Relaxed structures: amorphous P5Se55S40

A learned potential made each cell by melting and quenching, and DFT then relaxed it at 0 K.

A cell of the glass, with its volume free (P4S40Se55), relaxed in r2SCAN+rVV10:
99
Lattice="14.4268 0 0 0 14.4268 0 0 0 14.4268" pbc="T T T"
Se 9.171 3.404 0.095
Se 3.353 13.224 0.135
Se 8.955 13.572 0.328
Se 5.409 12.188 0.391
S 9.09 7.516 0.497
Se 4.662 7.85 0.579
S 13.041 7.898 0.652
Se 13.123 13.554 0.668
Se 13.055 10.089 0.847
P 7.345 0.515 1.297
S 10.934 2.821 1.385
Se 0.01 4.411 1.415
Se 1.838 11.884 1.428
S 0.103 2.281 1.592
S 3.383 3.609 1.641
S 3.453 9.34 1.579
Se 9.99 10.43 2.025
Se 2.336 1.779 2.078
S 6.419 13.204 2.101
Se 5.998 6.794 2.227
P 7.971 7.866 2.296
Se 7.597 10.097 2.276
Se 1.596 8.388 2.381
Se 0.445 13.456 2.361
S 7.708 1.678 2.792
S 10.649 3.61 3.217
Se 2.888 5.124 3.2
Se 11.604 5.624 3.353
Se 13.884 5.129 3.626
Se 10.65 13.702 3.594
S 8.893 7.125 3.826
Se 10.655 11.312 4.042
S 14.097 10.349 4.216
Se 4.61 11.067 4.258
Se 4.253 14.345 4.266
S 1.441 9.509 4.366
S 4.303 4.725 4.844
Se 12.608 8.678 5.063
S 13.165 0.687 5.154
S 5.466 12.879 5.343
Se 5.669 9.296 5.377
S 1.326 12.8 5.529
Se 2.363 0.298 5.666
P 11.335 14.191 5.7
S 3.632 3.108 5.873
Se 14.128 7.384 6.107
S 10.323 1.517 6.348
S 8.446 4.578 6.284
S 4.119 8.057 6.275
Se 6.772 1.204 6.611
S 0.108 3.383 6.789
Se 6.802 5.973 6.775
S 11.396 12.692 6.901
Se 2.257 11.52 7.057
Se 13.976 1.244 7.165
Se 2.181 3.697 7.483
S 11.046 6.331 7.514
Se 8.85 0.95 7.841
Se 9.818 4.499 7.971
Se 5.352 0.132 8.085
Se 0.084 8.754 8.087
Se 5.671 4.628 8.37
Se 3.762 8.792 8.4
S 1.88 7.738 8.825
S 0.871 11.891 8.759
S 10.775 7.655 8.979
Se 13.425 5.338 9.187
S 1.56 13.628 9.578
Se 4.769 1.702 9.766
Se 9.293 11.184 10.05
S 0.789 4.683 10.218
S 6.078 5.642 10.292
Se 12.763 7.36 10.507
S 10.833 12.675 10.55
Se 4.675 12.154 10.728
Se 0.441 2.557 10.791
S 6.593 1.706 11.014
Se 4.07 6.222 11.058
S 6.321 9.218 11.133
S 9.92 14.351 11.263
Se 2.665 13.115 11.449
S 9.399 9.548 11.533
S 10.011 5.611 11.742
Se 4.34 9.955 11.68
Se 0.663 7.912 11.964
Se 14.204 11.348 12.314
Se 10.231 3.507 12.434
S 11.594 6.688 12.381
Se 6.208 0.165 12.549
S 3.473 2.88 12.63
P 7.64 9.777 12.735
Se 1.306 2.567 12.955
Se 3.893 5.006 13.059
Se 14.203 13.698 13.079
S 12.367 10.686 13.223
Se 10.518 0.191 13.375
S 7.719 7.713 13.426
Se 0.53 7.2 14.148
S 6.013 1.41 14.406

A cell of the glass, with its volume free (P6S40Se55), relaxed in r2SCAN+rVV10:
101
Lattice="14.5485 0 0 0 14.5485 0 0 0 14.5485" pbc="T T T"
S 13.069 2.392 0.158
S 3.499 5.147 0.22
Se 0.47 3.392 0.405
Se 5.063 3.608 0.559
S 14.355 13.954 0.747
P 6.597 5.297 0.806
S 1.995 11.221 0.797
P 3.175 9.413 0.972
Se 3.761 0.474 1.131
Se 0.141 10.131 1.241
S 5.566 11.535 1.232
Se 8.462 3.961 1.291
S 13.023 0.784 1.435
P 7.536 10.931 1.526
Se 6.146 0.537 1.634
S 14.353 6.733 1.558
Se 12.241 7.252 1.912
Se 0.246 4.717 2.333
Se 3.424 5.937 2.254
Se 5.762 6.548 2.548
S 8.368 12.578 2.554
Se 12.046 12.101 2.834
S 2.996 0.442 3.178
Se 10.755 10.205 3.186
S 7.53 9.705 3.28
Se 8.781 6.647 3.36
P 8.839 4.365 3.479
Se 0.136 9.782 3.543
Se 11.042 3.764 3.631
Se 2.535 2.496 3.815
P 8.866 11.155 4.104
Se 3.194 11.383 4.299
Se 13.825 11.853 4.328
Se 4.715 3.262 4.443
Se 5.29 12.447 4.378
S 7.736 3.577 4.846
Se 11.81 7.33 5.527
Se 8.387 6.904 5.706
Se 5.272 14.337 5.776
S 9.031 14.178 5.896
Se 11.07 4.067 5.97
S 9.912 8.401 6.113
Se 5.019 8.69 6.085
Se 3.152 10.081 6.264
Se 4.523 4.518 6.4
Se 10.646 12.847 6.617
S 2.033 14.173 6.728
S 6.624 10.03 6.829
S 11.022 2.106 6.948
Se 14.476 13.541 7.126
S 14.046 2.421 7.334
Se 13.311 7.706 7.262
Se 9.018 1.289 7.355
Se 1.574 3.145 7.402
S 9.673 11.314 7.808
Se 6.103 13.635 7.838
Se 5.811 3.553 8.146
Se 1.399 5.133 8.65
S 2.906 14.343 8.575
Se 13.817 0.675 8.652
Se 0.412 10.938 8.712
S 12.818 10.752 8.755
S 4.229 12.817 8.779
S 12.583 6.43 8.946
S 6.474 9.94 8.878
Se 6.911 6.622 9.243
S 8.767 5.452 9.291
S 2.864 8.75 9.449
S 7.857 8.672 9.622
Se 4.51 2.539 9.802
S 0.884 8.895 9.762
Se 9.782 11.79 9.996
Se 11.333 7.703 10.164
Se 12.042 12.35 10.225
S 12.013 2.594 10.301
P 1.728 4.631 10.83
Se 8.711 1.795 10.91
S 9.345 5.254 11.233
Se 3.913 9.642 11.221
Se 3.912 4.239 11.322
S 0.739 2.858 11.374
Se 13.265 3.88 11.502
Se 10.839 1.195 11.634
Se 1.718 12.281 11.603
Se 6.197 13.542 11.583
S 1.085 6.16 11.828
Se 12.782 8.55 11.915
S 0.09 13.767 11.87
Se 8.037 3.692 12.151
S 4.333 14.442 12.269
S 3.871 7.961 12.655
S 3.146 13.007 13.128
S 11.21 8.73 13.397
S 7.52 13.6 13.428
Se 13.413 12.977 13.519
Se 7.045 6.47 13.695
S 2.298 8.215 13.938
S 7.201 0.862 14.286
Se 5.084 9.859 14.333
Se 10.994 6.826 14.517
S 8.432 10.232 14.532

A cell of the glass, with its volume free (P4S40Se55), relaxed in r2SCAN+rVV10:
99
Lattice="14.4623 0 0 0 14.4623 0 0 0 14.4623" pbc="T T T"
S 8.984 12.012 0.003
P 10.523 10.854 0.08
S 10.567 7.475 0.317
S 8.602 4.898 0.479
S 1.449 7.251 0.696
S 13.951 3.096 0.76
S 2.845 4.193 0.834
Se 13.626 7.312 0.796
S 8.66 6.866 0.964
Se 3.274 12.619 1.497
S 6.974 10.185 1.698
Se 2.505 10.415 1.778
S 0.673 0.34 1.919
Se 4.132 2.788 1.918
Se 0.908 4.271 1.948
Se 13.169 13.774 2.003
Se 11.52 10.549 2.11
Se 7.061 0.692 2.225
Se 5.575 8.543 2.167
Se 11.288 3.945 2.653
S 2.075 13.773 2.963
Se 12.934 7.328 3.094
S 3.943 9.572 3.212
Se 9.155 0.489 3.281
Se 5.286 4.254 3.354
Se 9.962 9.326 3.388
Se 8.091 10.717 3.527
S 9.333 3.932 3.709
Se 5.499 0.511 3.941
Se 12.873 5.113 3.931
S 12.498 14.312 4.034
Se 2.718 6.57 4.139
Se 5.332 12.654 4.386
S 9.202 2.16 4.72
S 1.481 2.394 4.686
S 1.254 8.049 4.75
Se 12.488 12.407 5.212
Se 4.581 3.897 5.564
S 10.347 12.21 5.663
S 1.042 3.851 5.936
P 2.759 5.201 6.005
Se 2.412 0.67 6.105
Se 5.725 8.56 6.087
Se 1.056 11.297 6.099
Se 2.374 9.49 6.193
S 6.609 12.53 6.157
S 7.301 6.909 6.403
Se 13.347 7.182 6.649
S 10.002 13.882 6.848
Se 11.545 3.026 7.056
Se 9.631 9.071 7.529
S 2.754 6.086 7.721
Se 13.619 10.604 7.686
S 11.705 6.251 7.773
S 7.031 3.536 7.88
Se 5.223 12.562 7.915
Se 6.229 1.49 8.083
Se 2.403 1.722 8.079
S 8.228 7.346 8.082
S 13.984 14.013 8.075
Se 4.862 8.879 8.204
Se 14.377 8.533 8.326
S 12.552 4.479 8.376
S 10.187 2.135 8.573
Se 8.907 13.291 8.625
Se 0.034 1.445 8.75
Se 6.056 10.728 9.08
Se 8.767 3.634 9.26
Se 10.758 9.206 9.551
Se 5.087 1.464 10.14
Se 14.18 12.402 10.11
S 1.861 11.57 10.172
Se 10.456 12.687 10.331
S 2.945 13.278 10.277
Se 5.1 6.96 10.807
S 9.672 10.697 10.784
S 12.615 6.291 11.081
S 6.842 8.387 11.241
Se 13.587 9.697 11.453
S 6.696 1.149 11.629
Se 1.905 2.947 11.578
S 0.089 14.054 11.574
Se 1.498 7.094 11.679
S 14.184 2.93 11.848
Se 7.181 13.506 11.892
P 13.729 7.43 12.22
P 2.109 13.616 12.226
Se 5.813 4.12 12.797
Se 8.094 4.605 12.811
S 4.794 6.077 12.779
Se 4.729 11.005 12.763
Se 2.687 1.214 12.998
Se 6.358 9.275 13.136
Se 13.519 4.345 13.4
Se 2.098 8.501 13.471
S 10.322 8.973 13.452
Se 13.879 10.711 13.541
S 5.741 12.799 13.46
S 12.051 11.964 13.618

A cell of the glass, with its volume free (P6S40Se55), relaxed in r2SCAN+rVV10:
101
Lattice="14.3059 0 0 0 14.3059 0 0 0 14.3059" pbc="T T T"
S 6.737 6.466 0.052
S 0.815 6.561 0.063
P 12.567 3.943 0.343
S 6.377 11.58 0.25
S 7.424 0.63 0.515
S 10.819 13.865 0.646
Se 3.69 4.805 0.753
Se 7.729 2.765 0.869
S 0.505 11.843 0.973
Se 0.363 14.164 1.06
S 0.277 8.031 1.358
Se 10.61 11.815 1.443
S 11.061 4.517 1.458
Se 0.07 3.242 1.696
Se 8.236 8.709 1.953
S 6.348 11.69 2.291
S 4.655 8.711 2.462
Se 4.807 3.822 2.594
Se 3.58 0.405 2.817
Se 11.443 7.221 2.759
P 6.327 9.616 2.773
S 1.304 0.162 2.948
S 8.716 2.801 2.86
S 0.07 11.349 2.86
Se 13.746 6.993 3.143
S 2.317 5.606 3.611
S 11.203 9.274 3.595
Se 5.94 5.378 3.772
S 11.789 2.006 3.923
Se 13.47 3.385 3.871
S 1.873 11.427 3.906
S 7.532 14.279 4.218
Se 7.178 2.251 4.313
Se 2.165 9.334 4.549
Se 12.698 0.042 4.683
Se 3.634 1.783 4.683
S 11.171 12.942 4.717
S 6.732 9.696 4.856
Se 3.739 6.257 4.967
S 8.549 10.583 5.113
P 10.036 8.993 5.363
S 9.162 7.263 5.508
Se 4.538 12.57 5.637
Se 0.135 9.104 5.757
Se 6.769 13.469 6.043
P 3.493 0.102 6.296
Se 11.915 6.114 6.423
S 1.47 13.985 6.538
Se 3.364 4.479 6.691
S 11.217 9.781 6.762
Se 14.224 5.311 6.877
S 0.879 1.643 6.998
Se 9.947 13.123 7.021
Se 5.508 3.811 7.231
Se 0.443 10.522 7.578
S 11.308 0.367 7.859
Se 8.533 2.302 7.91
Se 4.439 9.968 7.916
Se 4.312 0.881 8.244
Se 6.712 10.223 8.325
S 6.169 7.002 8.444
Se 11.099 6.592 8.533
Se 4.002 7.686 8.483
S 9.309 5.337 8.713
Se 10.089 11.377 8.815
Se 12.96 13.614 8.791
Se 0.266 5.685 9.13
Se 0.773 1.669 9.172
Se 5.888 4.997 9.246
S 1.314 9.261 9.18
S 7.872 0.704 9.262
S 11.882 3.175 9.366
P 9.976 3.441 9.402
Se 4.462 13.2 9.604
Se 13.999 7.87 9.755
Se 2.635 2.957 10.013
S 2.555 12.324 10.05
S 7.064 10.167 10.561
Se 9.629 12.406 10.847
Se 7.128 1.935 10.938
S 12.631 14.104 10.99
S 7.41 12.025 11.214
Se 9.27 2.767 11.479
S 1.425 3.888 11.574
Se 3.588 8.877 11.615
Se 1.773 13.52 11.823
Se 13.921 12.616 11.928
Se 6.107 6.295 12.242
S 3.948 6.802 12.205
Se 10.285 9.58 12.65
Se 1.154 2.327 13.151
S 12.303 2.555 13.271
Se 4.531 3.482 13.302
Se 13.374 5.726 13.343
S 3.311 1.675 13.489
S 9.585 7.644 13.474
Se 9.131 14.247 13.593
Se 3.065 9.947 13.675
Se 4.328 11.908 13.741
P 7.66 8.341 14.048
Se 11.782 10.445 14.233

A cell of the glass, with its volume free (P4S40Se55), relaxed in r2SCAN+rVV10:
99
Lattice="14.2568 0 0 0 14.2568 0 0 0 14.2568" pbc="T T T"
Se 3.481 0.739 0.035
Se 11.248 6.776 0.12
Se 9.771 0.017 0.201
Se 8.375 3.376 0.227
Se 3.086 4.153 0.33
S 6.166 7.065 0.283
Se 0.861 7.263 0.316
S 6.579 10.874 0.311
Se 13.551 3.368 0.511
Se 3.028 6.456 0.763
S 5.204 12.164 0.964
S 9.949 2.075 1.069
Se 6.481 3.349 1.591
Se 14.074 13.68 1.75
P 12.326 6.361 1.875
S 2.327 3.205 2.205
S 12.592 4.305 2.249
Se 10.382 13.177 2.184
S 14.023 7.523 2.255
Se 13.906 11.462 2.509
Se 7.995 8.43 2.678
Se 4.367 9.352 2.771
S 9.451 9.901 2.923
Se 8.488 11.988 2.923
Se 6.795 5.135 3.09
Se 6.433 0.229 3.351
S 0.782 0.232 3.629
S 3.732 2.769 3.608
S 11.177 6.855 3.586
Se 4.111 0.547 3.682
S 2.654 8.674 3.869
S 12.422 11.608 4.092
S 14.097 1.889 4.21
S 5.679 10.384 4.347
S 10.899 2.41 4.536
Se 3.375 6.636 4.727
Se 1.471 5.361 4.801
S 12.068 5.82 5.138
Se 7.225 4.111 5.173
S 4.537 11.834 5.216
Se 7.647 0.435 5.318
S 12.403 1.322 5.333
Se 8.19 7.745 5.473
Se 10.661 4.246 5.783
S 13.605 11.994 5.78
Se 9.651 9.329 5.945
Se 8.232 12.423 6.028
Se 5.03 4.178 6.174
S 0.978 8.65 6.638
Se 13.055 8.6 6.628
Se 5.968 8.159 6.701
S 3.543 10.959 6.774
S 0.801 5.578 6.986
Se 2.163 0.957 7.269
Se 12.573 10.831 7.307
Se 9.789 1.023 7.613
S 0.251 3.752 7.605
Se 7.853 12.462 8.308
S 8.314 2.583 8.361
S 1.959 2.833 8.381
Se 5.346 4.701 8.439
P 6.307 6.76 8.398
Se 13.192 14.057 8.417
Se 8.552 6.512 8.537
S 6.574 1.57 8.607
Se 4.824 10.987 8.613
S 1.117 13.772 8.596
Se 1.686 9.049 8.681
S 9.677 13.658 9.031
S 11.168 8.748 9.297
S 11.893 2.839 9.948
Se 1.402 7.148 10.03
Se 3.9 12.618 10.022
S 5.474 7.742 10.057
Se 9.358 9.55 10.23
Se 12.456 0.743 10.428
Se 11.938 6.955 10.382
Se 8.769 5.16 10.464
Se 6.567 0.804 10.669
S 2.102 11.573 10.871
S 3.708 2.623 11.313
Se 13.141 4.073 11.255
S 5.047 6.143 11.301
S 11.936 11.626 11.263
Se 13.888 7.807 11.4
S 5.644 2.469 11.845
P 9.935 11.064 11.812
S 8.439 12.304 11.869
Se 2.686 0.763 12.097
Se 8.405 6.604 12.254
Se 5.978 10.253 12.506
P 6.423 5.765 13.043
Se 3.913 9.235 12.971
Se 2.555 11.154 12.966
Se 11.901 3.167 13.13
S 12.863 11.68 13.078
S 10.113 10.257 13.743
Se 12.226 9.599 13.772
Se 5.658 14.15 14.194

A cell of the glass, with its volume free (P6S40Se55), relaxed in r2SCAN+rVV10:
101
Lattice="14.4315 0 0 0 14.4315 0 0 0 14.4315" pbc="T T T"
Se 12.249 10.381 0.016
Se 7.763 2.831 0.063
S 10.352 11.515 0.144
S 12.602 14.223 0.4
Se 9.368 4.521 0.493
Se 12.678 6.238 0.496
S 1.434 9.631 0.597
S 9.177 0.073 0.678
P 10.939 13.388 0.939
Se 0.385 5.495 1.144
Se 8.06 6.268 1.383
S 0.006 3.364 1.566
Se 5.641 14.191 1.775
S 1.947 14.309 1.771
Se 4.321 12.309 1.999
Se 12.844 9.524 2.097
Se 4.2 4.822 2.17
Se 11.786 7.412 2.308
Se 5.922 10.471 2.251
Se 0.579 12.692 2.285
Se 1.726 10.604 2.537
S 4.812 2.773 2.808
S 7.531 11.623 3.146
Se 10.775 12.928 3.153
S 5.271 6.174 3.539
Se 0.359 2.877 3.68
Se 12.312 0.141 3.931
Se 7.892 3.812 4.022
S 2.522 8.017 4.144
S 8.942 1.902 4.266
S 0.652 7.321 4.305
Se 3.57 1.998 4.353
S 9.575 5.287 4.368
Se 10.331 9.465 4.448
Se 12.831 3.09 4.982
Se 8.289 8.406 4.97
S 5.727 13.844 5.032
Se 3.96 6.654 5.227
S 3.506 11.156 5.31
Se 7.178 12.158 5.272
Se 13.464 13.321 5.468
S 9.023 6.516 5.886
Se 3.892 13.245 6.11
Se 8.738 1.226 6.357
Se 14.377 7.91 6.381
Se 5.561 2.82 6.546
S 11.222 9.784 6.453
Se 13.477 4.752 6.593
Se 0.354 10.202 6.622
Se 1.341 4.434 6.744
S 11.807 13.696 7.016
Se 2.692 10.201 7.1
Se 9.826 11.186 7.382
Se 10.52 2.178 7.534
Se 1.732 2.338 7.758
Se 6.16 4.757 7.783
S 9.802 4.251 7.928
Se 8.184 9.622 8.131
Se 4.832 1.414 8.278
S 5.175 8.157 8.318
S 6.931 13.063 8.33
Se 5.226 11.796 8.918
Se 12.351 12.796 8.913
Se 1.411 13.072 9.014
S 6.671 0.475 9.138
Se 7.971 4.149 9.135
Se 13.014 9.036 9.637
Se 13.994 14.294 9.722
Se 0.833 5.934 9.85
S 1.361 2.487 9.921
S 10.165 7.099 10.036
S 2.976 5.367 10.072
P 5.309 8.57 10.208
S 8.214 10.288 10.283
Se 9.638 0.19 10.592
S 11.008 8.849 10.584
P 3.144 3.368 10.699
P 6.202 10.618 10.676
Se 11.634 3.956 11.015
S 6.59 7.11 11.016
S 3.348 8.611 10.965
S 1.956 12.071 10.978
S 3.984 0.251 11.334
Se 0.005 9.203 11.484
Se 10.17 5.655 11.746
S 0.266 11.394 11.814
S 0.026 6.043 11.874
S 8.306 1.408 11.985
Se 11.262 14.396 12.193
Se 13.502 4.101 12.403
S 5.991 11.284 12.471
S 2.384 3.331 12.727
Se 7.559 7.912 12.811
S 3.582 8.158 12.953
P 4.014 0.605 13.227
P 9.664 1.545 13.585
S 4.037 2.669 13.733
Se 2.114 14.056 13.939
Se 3.44 10.072 14.043
S 5.834 14.373 13.991
S 6.484 6.735 14.393
